Relaxed structures: P42/mnm MgF2(101) on Pnma LaFeO3(110)

2 cells of MgF2(101) on 1 of LaFeO3(110), with [10-1] along [001]; the film is strained by +4.5% and +0.7% in the plane and −1.8% along its normal. The learned potential PET-MAD placed the film on the substrate, for up to three pairs of terminations. DFT then relaxed up to 6 Å on each side of the interface, with the rest of the substrate held and the rest of the film rigid, and the same atoms of each slab alone.

The interface (64 F, 16 Fe, 16 La, 32 Mg and 48 O atoms), relaxed in r2SCAN+rVV10:
176
Lattice="5.5332 0 0 0 9.5853 0 0 0 51.2" pbc="T T F"
O 0.411 5.012 6.736
La 2.684 4.854 6.84
O 3.779 2.692 6.885
O 3.648 6.922 6.939
Fe 5.276 6.367 7.791
Fe 2.76 1.721 7.999
O 1.377 0.604 8.401
La 2.789 8.087 8.816
La 5.369 3.13 8.865
O 2.19 3.289 8.925
O 1.572 6.026 8.939
O 5.236 7.93 8.944
O 4.27 5.21 8.967
O 4.043 0.959 9.164
Fe 0.058 0.035 9.915
Fe 2.694 4.833 10.053
O 1.525 8.719 10.845
O 0.394 1.682 10.997
La 0.035 6.523 11.001
O 3.94 3.666 11.114
O 1.192 4.404 11.216
O 3.139 6.413 11.176
La 2.799 1.53 11.292
O 4.295 8.959 11.381
Fe 0 3.223 12.229
Fe 2.767 8.016 12.229
O 1.206 7.066 13.03
La 2.731 4.914 13.224
O 2.353 0.07 13.296
O 4.328 2.062 13.328
O 1.561 2.781 13.39
O 5.12 4.773 13.423
La 5.498 9.514 13.494
O 3.972 7.362 13.688
Fe 2.767 1.62 14.49
Fe 0 6.412 14.49
O 1.561 5.463 15.292
La 0.035 3.31 15.485
O 3.972 0.459 15.589
O 0.413 8.052 15.557
O 1.206 1.177 15.652
O 3.18 3.17 15.684
La 2.802 7.911 15.756
O 4.328 5.759 15.949
Fe 0 0.017 16.751
Fe 2.767 4.809 16.751
O 1.206 3.86 17.553
La 2.731 1.707 17.746
O 2.353 6.449 17.818
O 5.12 1.567 17.945
O 4.328 8.441 17.851
O 1.561 9.16 17.913
La 5.498 6.308 18.017
O 3.972 4.156 18.21
Fe 0.009 3.205 19.042
Fe 2.746 7.982 19.033
O 1.599 2.253 19.801
La 0.007 0.121 19.928
O 0.417 4.87 20.002
O 3.935 6.803 20.098
O 1.156 7.588 20.175
La 2.803 4.656 20.263
O 3.161 9.523 20.274
O 4.367 2.505 20.522
Fe 5.47 6.32 21.216
Fe 2.775 1.618 21.343
O 1.142 0.663 22.037
O 2.323 3.247 22.308
O 4.358 5.061 22.318
O 1.567 6.015 22.314
La 2.61 8.156 22.313
O 4.974 7.886 22.403
La 5.42 2.992 22.779
O 3.934 0.897 22.872
Fe 5.442 9.504 23.261
Fe 2.55 4.798 23.44
O 0.925 4.344 24.417
La 5.524 6.447 24.424
O 1.032 8.767 24.456
O 3.25 6.067 24.558
F 4.492 2.712 25.319
F 1.673 2.073 25.628
F 4.399 7.901 26.005
Mg 0.592 3.576 26.239
F 1.403 7.012 26.28
Mg 3.298 1.514 26.379
Mg 3.129 6.279 26.514
Mg 0.592 8.796 26.471
F 4.928 5.319 26.906
F 4.995 0.7 27.038
F 2.207 4.596 27.034
F 2.295 9.544 27.142
F 3.411 2.394 28.125
F 0.607 2.942 28.12
F 3.333 7.077 28.284
F 0.515 7.943 28.336
Mg 5.051 6.271 28.836
Mg 5.024 1.481 28.884
Mg 2.25 3.853 28.854
Mg 2.259 8.661 28.92
F 1.155 0.617 29.589
F 3.923 4.747 29.554
F 1.145 5.372 29.552
F 3.901 9.582 29.595
F 5.117 2.394 30.635
F 2.349 2.962 30.623
F 5.092 7.137 30.655
F 2.336 7.772 30.674
Mg 1.217 1.475 31.358
Mg 3.984 3.872 31.359
Mg 1.217 6.268 31.358
Mg 3.984 8.665 31.359
F 0.057 0.01 32.092
F 2.827 0.542 32.094
F 0.057 4.803 32.092
F 2.827 5.335 32.094
F 1.287 2.409 33.103
F 4.056 2.94 33.105
F 1.287 7.201 33.103
F 4.056 7.733 33.105
Mg 2.896 1.475 33.838
Mg 0.129 3.872 33.838
Mg 2.896 6.268 33.838
Mg 0.129 8.665 33.838
F 1.736 0.01 34.571
F 4.506 0.542 34.574
F 1.736 4.803 34.571
F 4.506 5.335 34.574
F 2.966 2.409 35.583
F 0.202 2.94 35.585
F 2.966 7.201 35.583
F 0.202 7.733 35.585
Mg 4.574 1.475 36.318
Mg 1.808 3.872 36.318
Mg 4.574 6.268 36.318
Mg 1.808 8.665 36.318
F 3.415 0.01 37.051
F 0.651 0.542 37.054
F 3.415 4.803 37.051
F 0.651 5.335 37.054
F 4.644 2.409 38.063
F 1.881 2.94 38.065
F 4.644 7.201 38.063
F 1.881 7.733 38.065
Mg 0.72 1.475 38.797
Mg 3.487 3.872 38.798
Mg 0.72 6.268 38.797
Mg 3.487 8.665 38.798
F 5.093 0.01 39.531
F 2.33 0.542 39.533
F 5.093 4.803 39.531
F 2.33 5.335 39.533
F 0.791 2.392 40.564
F 3.554 2.955 40.566
F 0.791 7.185 40.564
F 3.554 7.748 40.566
Mg 2.415 1.495 41.292
Mg 5.181 3.849 41.29
Mg 2.415 6.287 41.292
Mg 5.181 8.642 41.29
F 1.268 0.003 41.959
F 4.036 0.546 41.959
F 1.268 4.795 41.959
F 4.036 5.339 41.959
F 2.533 2.413 43.117
F 5.299 2.934 43.118
F 2.533 7.206 43.117
F 5.299 7.726 43.118
Mg 4.19 1.337 43.731
Mg 1.422 4.006 43.733
Mg 4.19 6.13 43.731
Mg 1.422 8.798 43.733
F 2.941 0.072 44.475
F 0.178 0.482 44.478
F 2.941 4.865 44.475
F 0.178 5.274 44.478

The strained slab of P42/mnm MgF2(101) alone (64 F and 32 Mg atoms), relaxed in r2SCAN+rVV10:
96
Lattice="5.5332 0 0 0 9.5853 0 0 0 32" pbc="T T F"
F 1.724 2.459 6.61
F 4.491 2.882 6.61
F 1.724 7.252 6.61
F 4.491 7.675 6.609
Mg 3.25 1.61 7.341
Mg 0.484 3.731 7.342
Mg 3.25 6.403 7.341
Mg 0.483 8.524 7.341
F 2.144 0.016 7.96
F 4.912 0.534 7.96
F 2.145 4.808 7.96
F 4.911 5.326 7.96
F 3.409 2.396 9.12
F 0.641 2.946 9.12
F 3.408 7.188 9.12
F 0.641 7.739 9.12
Mg 5.034 1.448 9.777
Mg 2.268 3.893 9.777
Mg 5.034 6.241 9.777
Mg 2.268 8.686 9.776
F 1.129 0.558 10.506
F 3.896 4.783 10.505
F 1.129 5.35 10.506
F 3.896 9.576 10.505
F 5.105 2.376 11.547
F 2.338 2.966 11.548
F 5.105 7.168 11.547
F 2.339 7.758 11.547
Mg 1.205 1.472 12.274
Mg 3.972 3.869 12.274
Mg 1.205 6.265 12.274
Mg 3.972 8.662 12.274
F 0.045 0.007 13.007
F 2.815 0.539 13.01
F 0.045 4.8 13.007
F 2.815 5.332 13.01
F 1.275 2.406 14.019
F 4.045 2.937 14.021
F 1.275 7.198 14.019
F 4.045 7.73 14.021
Mg 2.884 1.472 14.754
Mg 0.117 3.869 14.754
Mg 2.884 6.265 14.754
Mg 0.117 8.662 14.754
F 1.724 0.007 15.487
F 4.494 0.539 15.489
F 1.724 4.8 15.487
F 4.494 5.332 15.489
F 2.954 2.406 16.498
F 0.19 2.937 16.5
F 2.954 7.198 16.498
F 0.19 7.73 16.5
Mg 4.562 1.472 17.233
Mg 1.796 3.869 17.233
Mg 4.562 6.265 17.233
Mg 1.796 8.662 17.233
F 3.403 0.007 17.966
F 0.639 0.539 17.969
F 3.403 4.8 17.966
F 0.639 5.332 17.969
F 4.633 2.406 18.978
F 1.869 2.937 18.98
F 4.633 7.198 18.978
F 1.869 7.73 18.98
Mg 0.708 1.472 19.713
Mg 3.475 3.869 19.713
Mg 0.708 6.265 19.713
Mg 3.475 8.662 19.713
F 5.081 0.007 20.446
F 2.318 0.539 20.449
F 5.081 4.8 20.446
F 2.318 5.332 20.449
F 0.779 2.389 21.479
F 3.542 2.952 21.481
F 0.779 7.182 21.479
F 3.542 7.745 21.481
Mg 2.403 1.492 22.208
Mg 5.17 3.847 22.206
Mg 2.403 6.284 22.208
Mg 5.17 8.639 22.206
F 1.256 0 22.874
F 4.024 0.544 22.875
F 1.256 4.792 22.874
F 4.024 5.336 22.875
F 2.521 2.41 24.032
F 5.287 2.931 24.033
F 2.521 7.203 24.032
F 5.287 7.723 24.033
Mg 4.178 1.334 24.647
Mg 1.41 4.003 24.649
Mg 4.178 6.127 24.647
Mg 1.41 8.795 24.649
F 2.929 0.069 25.391
F 0.166 0.479 25.394
F 2.929 4.862 25.391
F 0.166 5.271 25.394

The interface (64 F, 16 Fe, 16 La, 32 Mg and 48 O atoms), relaxed in r2SCAN+rVV10:
176
Lattice="5.5332 0 0 0 9.5853 0 0 0 51.2" pbc="T T F"
O 0.111 7.269 6.564
La 5.381 9.5 6.929
O 3.012 9.464 7.132
O 4.546 2.182 7.263
Fe 2.95 1.549 8.092
Fe 5.515 6.405 8.094
O 1.145 0.706 8.787
O 4.364 5.298 9.008
O 2.365 3.113 9.065
O 1.512 5.967 9.088
O 5.136 8.032 9.13
La 2.701 8.11 9.073
La 5.481 3.055 9.171
O 3.94 0.872 9.58
Fe 2.755 4.779 10.034
Fe 5.526 0.03 10.295
O 1.535 8.691 11.051
O 0.368 1.65 11.331
O 4.013 3.743 11.267
O 1.257 4.329 11.348
La 0 6.427 11.253
O 3.12 6.393 11.311
La 2.771 1.609 11.497
O 4.332 8.885 11.672
Fe 0 3.223 12.437
Fe 2.767 8.016 12.437
O 1.206 7.066 13.239
La 2.731 4.914 13.432
O 2.353 0.07 13.504
O 4.328 2.062 13.536
O 1.561 2.781 13.599
O 5.12 4.773 13.631
La 5.498 9.514 13.703
O 3.972 7.362 13.896
Fe 2.767 1.62 14.698
Fe 0 6.412 14.698
O 1.561 5.463 15.5
La 0.035 3.31 15.693
O 3.972 0.459 15.797
O 0.413 8.052 15.765
O 1.206 1.177 15.86
O 3.18 3.17 15.892
La 2.802 7.911 15.964
O 4.328 5.759 16.157
Fe 0 0.017 16.959
Fe 2.767 4.809 16.959
O 1.206 3.86 17.761
La 2.731 1.707 17.955
O 2.353 6.449 18.026
O 4.328 8.441 18.059
O 1.561 9.16 18.121
O 5.12 1.567 18.153
La 5.498 6.308 18.225
O 3.972 4.156 18.419
Fe 0.011 3.22 19.216
Fe 2.754 8.003 19.211
O 1.621 2.337 19.989
La 0.002 0.106 20.21
O 3.112 0.004 20.308
O 0.377 4.859 20.327
O 3.981 6.88 20.335
La 2.795 4.781 20.427
O 1.209 7.558 20.396
O 4.444 2.485 20.661
Fe 2.834 1.637 21.354
Fe 5.506 6.477 21.62
O 1.137 0.893 22.267
O 2.612 3.27 22.434
La 2.664 8.159 22.454
O 4.323 5.299 22.649
O 1.619 5.903 22.572
O 5.133 8.089 22.597
La 0.101 3.292 22.683
O 3.803 0.689 22.772
Fe 0.002 0.102 23.621
Fe 2.765 4.904 23.632
O 1.594 8.975 24.493
La 2.624 1.671 24.598
O 5.205 1.874 24.556
O 1.741 3.811 24.717
F 3.66 5.476 25.522
F 0.987 6.08 25.919
F 3.825 0.126 26.045
F 1.311 1.042 26.5
Mg 2.022 4.546 26.493
Mg 2.059 8.815 26.535
Mg 5.115 1.794 26.592
Mg 4.877 6.607 26.611
F 3.331 2.731 26.987
F 0.455 3.466 27.221
F 3.176 7.387 27.248
F 0.34 8.17 27.293
F 4.765 5.668 28.315
F 4.869 0.988 28.386
F 2.05 5.111 28.358
F 2.188 0.081 28.495
Mg 3.157 1.754 28.986
Mg 0.392 4.186 29.044
Mg 3.162 6.603 29.083
Mg 0.422 9.013 29.077
F 1.519 2.664 29.705
F 4.257 3.297 29.723
F 1.491 7.446 29.766
F 4.307 8.073 29.764
F 0.317 0.301 30.834
F 3.101 0.915 30.823
F 0.309 5.085 30.799
F 3.08 5.674 30.821
Mg 1.441 1.79 31.53
Mg 4.207 4.186 31.53
Mg 1.441 6.583 31.53
Mg 4.207 8.979 31.53
F 5.367 2.721 32.263
F 2.597 3.253 32.266
F 5.367 7.514 32.263
F 2.597 8.046 32.266
F 4.137 0.327 33.275
F 1.368 0.858 33.277
F 4.137 5.119 33.275
F 1.368 5.651 33.277
Mg 5.295 1.79 34.01
Mg 2.529 4.186 34.01
Mg 5.295 6.583 34.01
Mg 2.529 8.979 34.01
F 3.689 2.721 34.743
F 0.919 3.253 34.745
F 3.689 7.514 34.743
F 0.919 8.046 34.745
F 2.459 0.327 35.754
F 5.223 0.858 35.756
F 2.459 5.119 35.754
F 5.223 5.651 35.756
Mg 3.617 1.79 36.489
Mg 0.85 4.186 36.489
Mg 3.617 6.583 36.489
Mg 0.85 8.979 36.489
F 2.01 2.721 37.222
F 4.773 3.253 37.225
F 2.01 7.514 37.222
F 4.773 8.046 37.225
F 0.78 0.327 38.234
F 3.544 0.858 38.236
F 0.78 5.119 38.234
F 3.544 5.651 38.236
Mg 1.938 1.79 38.969
Mg 4.705 4.186 38.969
Mg 1.938 6.583 38.969
Mg 4.705 8.979 38.969
F 0.331 2.721 39.702
F 3.095 3.253 39.705
F 0.331 7.514 39.702
F 3.095 8.046 39.705
F 4.634 0.31 40.735
F 1.871 0.873 40.737
F 4.634 5.103 40.735
F 1.871 5.666 40.737
Mg 0.243 1.768 41.462
Mg 3.009 4.205 41.464
Mg 0.243 6.56 41.462
Mg 3.009 8.998 41.464
F 4.156 2.713 42.13
F 1.389 3.257 42.131
F 4.156 7.506 42.13
F 1.389 8.05 42.131
F 2.892 0.332 43.288
F 0.126 0.852 43.289
F 2.892 5.124 43.288
F 0.126 5.644 43.289
Mg 4.003 1.924 43.905
Mg 1.234 4.048 43.903
Mg 4.003 6.716 43.905
Mg 1.234 8.841 43.903
F 2.483 2.783 44.647
F 5.247 3.192 44.65
F 2.483 7.576 44.647
F 5.247 7.985 44.65

The interface (64 F, 16 Fe, 16 La, 32 Mg and 48 O atoms), relaxed in r2SCAN+rVV10:
176
Lattice="5.5332 0 0 0 9.5853 0 0 0 51.84" pbc="T T F"
O 5.285 5.746 6.745
La 3.23 5.103 7.017
O 3.803 2.833 7.379
O 2.238 7.223 7.411
Fe 0.538 6.742 8.018
Fe 2.805 1.77 8.447
O 1.461 0.587 8.829
O 4.012 5.287 9.199
O 5.323 7.962 9.24
La 5.392 3.29 9.43
O 1.213 5.622 9.391
La 2.942 8.13 9.379
O 4.103 0.93 9.543
O 2.202 3.078 9.623
Fe 0.156 0.099 10.249
Fe 2.648 4.796 10.409
O 1.522 8.723 11.244
O 0.378 1.684 11.432
La 0.009 6.507 11.392
O 4.024 3.74 11.512
O 3.087 6.439 11.501
La 2.825 1.569 11.691
O 1.229 4.407 11.71
O 4.292 8.917 11.761
Fe 0 3.223 12.647
Fe 2.767 8.016 12.647
O 1.206 7.066 13.449
La 2.731 4.914 13.643
O 2.353 0.07 13.714
O 4.328 2.062 13.747
O 1.561 2.781 13.809
O 5.12 4.773 13.841
La 5.498 9.514 13.913
O 3.972 7.362 14.107
Fe 2.767 1.62 14.909
Fe 0 6.412 14.909
O 1.561 5.463 15.71
La 0.035 3.31 15.904
O 3.972 0.459 16.008
O 0.413 8.052 15.976
O 1.206 1.177 16.07
O 3.18 3.17 16.103
La 2.802 7.911 16.174
O 4.328 5.759 16.368
Fe 0 0.017 17.17
Fe 2.767 4.809 17.17
O 1.206 3.86 17.972
La 2.731 1.707 18.165
O 2.353 6.449 18.237
O 4.328 8.441 18.269
O 1.561 9.16 18.332
O 5.12 1.567 18.364
La 5.498 6.308 18.436
O 3.972 4.156 18.629
Fe 5.526 3.201 19.416
Fe 2.763 7.993 19.386
O 1.52 2.226 20.333
La 0.05 0.112 20.425
O 0.39 4.82 20.482
O 3.916 6.82 20.508
O 1.166 7.57 20.521
O 3.191 9.52 20.623
La 2.803 4.663 20.735
O 4.295 2.57 20.839
Fe 5.514 6.362 21.646
Fe 2.872 1.545 21.791
La 2.724 7.952 22.519
O 1.387 0.505 22.602
O 4.276 5.282 22.744
O 1.536 5.957 22.705
O 5.07 7.952 22.739
La 0.128 3.06 22.843
O 2.46 3.197 22.811
O 4.235 1.043 23.04
Fe 5.499 9.513 23.751
Fe 3.23 4.332 24.111
O 4.919 3.935 24.89
La 0.261 6.23 24.884
O 0.331 8.662 25.237
O 2.296 5.297 25.259
F 1.366 2.232 26.044
F 4.137 1.668 26.226
F 4.168 6.84 26.497
Mg 5.317 3.121 26.802
F 1.345 7.128 26.82
Mg 2.558 1.087 27.059
Mg 2.662 5.726 27.158
Mg 5.367 8.356 27.164
F 3.732 4.185 27.651
F 0.879 4.747 27.65
F 0.96 0.173 27.802
F 3.625 9.115 27.765
F 5.237 2.428 28.723
F 2.461 1.961 28.795
F 2.557 6.558 28.938
F 5.241 7.32 28.876
Mg 3.649 3.382 29.485
Mg 0.82 5.745 29.471
Mg 3.593 8.173 29.543
Mg 0.855 1.036 29.551
F 4.747 0.095 30.235
F 1.972 4.264 30.212
F 4.74 4.862 30.222
F 1.98 9.107 30.245
F 0.749 1.925 31.289
F 3.53 2.47 31.261
F 0.769 6.678 31.264
F 3.539 7.289 31.312
Mg 4.663 0.993 32.001
Mg 1.896 3.39 32.001
Mg 4.663 5.786 32.001
Mg 1.896 8.183 32.001
F 3.053 0.06 32.737
F 0.29 4.321 32.734
F 3.053 4.853 32.737
F 0.29 9.114 32.734
F 4.593 1.927 33.746
F 1.824 2.458 33.748
F 4.593 6.719 33.746
F 1.824 7.251 33.748
Mg 2.985 0.993 34.48
Mg 0.218 3.39 34.481
Mg 2.985 5.786 34.48
Mg 0.218 8.183 34.481
F 1.374 0.06 35.216
F 4.144 4.321 35.214
F 1.374 4.853 35.216
F 4.144 9.114 35.214
F 2.914 1.927 36.225
F 0.145 2.458 36.227
F 2.914 6.719 36.225
F 0.145 7.251 36.227
Mg 1.306 0.993 36.96
Mg 4.072 3.39 36.96
Mg 1.306 5.786 36.96
Mg 4.072 8.183 36.96
F 5.229 0.06 37.696
F 2.466 4.321 37.693
F 5.229 4.853 37.696
F 2.466 9.114 37.693
F 1.236 1.927 38.705
F 4 2.458 38.707
F 1.236 6.719 38.705
F 4 7.251 38.707
Mg 5.16 0.993 39.44
Mg 2.393 3.39 39.44
Mg 5.16 5.786 39.44
Mg 2.393 8.183 39.44
F 3.55 0.06 40.176
F 0.787 4.321 40.173
F 3.55 4.853 40.176
F 0.787 9.114 40.173
F 5.09 1.91 41.206
F 2.326 2.473 41.208
F 5.09 6.703 41.206
F 2.326 7.266 41.208
Mg 3.465 1.012 41.935
Mg 0.699 3.368 41.933
Mg 3.465 5.805 41.935
Mg 0.699 8.16 41.933
F 1.844 0.065 42.602
F 4.612 4.313 42.601
F 1.844 4.857 42.602
F 4.612 9.106 42.601
F 3.347 1.931 43.759
F 0.581 2.452 43.76
F 3.347 6.724 43.759
F 0.581 7.244 43.76
Mg 1.69 0.855 44.374
Mg 4.458 3.524 44.376
Mg 1.69 5.648 44.374
Mg 4.458 8.316 44.376
F 0.169 0 45.12
F 2.939 4.383 45.118
F 0.169 4.792 45.12
F 2.939 9.175 45.118
